Relaxed crystal structures

LiNiOF (P4/nmm), relaxed in r2SCAN+U:
{"group": "P4/nmm", "origin": 2, "cell": {"a": 2.922, "c": 16.349}, "sites": [["Li", "2c", 0.25, 0.25, 0.059], ["Li", "2c", 0.25, 0.25, 0.818], ["Ni", "2c", 0.25, 0.25, 0.3084], ["Ni", "2c", 0.25, 0.25, 0.5647], ["O", "2c", 0.25, 0.25, 0.4358], ["O", "2c", 0.25, 0.25, 0.6934], ["F", "2c", 0.25, 0.25, 0.1781], ["F", "2c", 0.25, 0.25, 0.94]]}

LiNi4O4F (C2/m), relaxed in r2SCAN+U:
{"group": "C2/m", "cell": {"a": 21.03, "b": 2.96, "c": 5.901, "beta": 98.12}, "sites": [["Ni", "2a", 0, 0, 0], ["Ni", "2c", 0, 0, 0.5], ["Ni", "4i", 0.1018, 0.5, 0.798], ["Ni", "4i", 0.0981, 0.5, 0.3039], ["Ni", "4i", 0.2015, 0, 0.088], ["Li", "4i", 0.1965, 0, 0.6204], ["O", "4i", -0.001, 0.5, 0.2466], ["O", "4i", 0.102, 0, 0.0571], ["O", "4i", 0.0991, 0, 0.5476], ["O", "4i", 0.2007, 0.5, 0.8572], ["F", "4i", 0.2019, 0.5, 0.3559]]}
